Relaxed point defects in IrTi2O6 (P42/mnm)

Each is one defect in a periodic cell, named by the atoms that it adds and removes. Nearby atoms may have rearranged, and its site needn't be the most stable one. Unless it was free, the lattice is the bulk crystal's, which may come from another functional.

One O vacancy (Ir10O59Ti20, net moment 8 μB), relaxed in r2SCAN:
89
Lattice="0 4.6133 8.9296 9.2266 -4.6133 0 -4.6133 9.2266 -8.9296" pbc="T T T"
O 3.834 5.588 -7.365
O -3.611 8.431 -7.353
Ti -2.309 6.945 -7.32
O 3.189 3.136 -6.01
O 1.417 5.958 -6.021
O -1.322 7.866 -5.985
Ti 4.426 4.414 -5.932
O 0.893 3.689 -4.475
O 5.582 3.791 -4.531
O -0.917 5.494 -4.5
O 3.792 5.568 -4.535
Ir -2.3 6.925 -4.511
Ir 2.316 6.916 -4.51
O 0.915 8.32 -4.481
Ti -0.058 4.579 -3.069
Ti -0.023 9.225 -3.051
O 6.006 1.391 -2.989
O 3.294 3.279 -3.018
O 1.382 5.973 -2.989
O -1.361 7.814 -2.991
O 3.221 7.858 -2.997
Ti 4.664 0.024 -2.935
O -1.41 3.208 -2.948
Ti 4.714 4.696 -2.898
O -3.157 10.67 -2.935
Ti 2.294 2.33 -1.747
O 0.917 3.666 -1.552
O 5.632 3.719 -1.576
O 3.723 5.614 -1.564
Ti 2.246 6.937 -1.64
O 5.518 -0.934 -1.506
O 3.679 0.918 -1.546
O -0.905 5.504 -1.544
Ti -2.234 6.881 -1.508
O 0.929 8.306 -1.512
O -0.883 10.121 -1.509
Ti -2.232 11.529 -1.388
O 3.268 3.264 -0.18
Ir 4.675 4.653 -0.064
O 1.416 5.965 -0.065
O 3.231 -1.381 0.011
O 7.832 -1.434 -0.023
Ir 0.047 0.022 0.005
Ir 4.61 0.028 0.006
O 1.435 1.424 -0.016
O 6.026 1.421 -0.035
Ir 0.005 4.558 -0.03
O -1.383 7.811 -0.013
O 3.255 7.831 0.044
Ir 0.018 9.216 0.012
O 1.436 10.601 0.019
O -3.182 10.674 0.022
Ti 2.438 2.474 1.186
Ti 2.316 6.819 1.329
Ti 6.988 -2.304 1.523
O 5.572 -0.921 1.495
O 3.653 0.981 1.536
Ti 6.918 2.325 1.491
O 0.948 3.641 1.529
O 5.513 3.681 1.485
O -0.896 5.515 1.47
O 3.69 5.46 1.491
O 0.947 8.238 1.503
O -0.936 10.167 1.519
O 7.842 -1.351 2.924
Ti 4.653 0.018 2.861
O 6.017 1.376 2.922
O 3.131 3.139 2.908
O 1.42 5.988 2.935
O 5.939 5.994 2.925
O -1.373 7.829 2.925
Ti 0.031 9.197 2.854
Ti 4.583 4.576 2.987
Ti 0.029 4.662 2.96
Ir 6.933 2.291 4.446
O 0.898 3.688 4.443
O 5.513 3.681 4.427
O -0.894 5.515 4.436
O 3.727 0.923 4.462
Ir 2.343 2.357 4.494
O 3.699 5.46 4.453
Ir 2.298 6.89 4.467
O 1.336 5.941 5.938
O 6.014 1.377 5.966
O 3.26 3.188 5.991
Ti -0.009 4.561 6.013
O 8.305 0.904 7.408
Ti 6.892 2.255 7.431
O 0.939 3.68 7.408
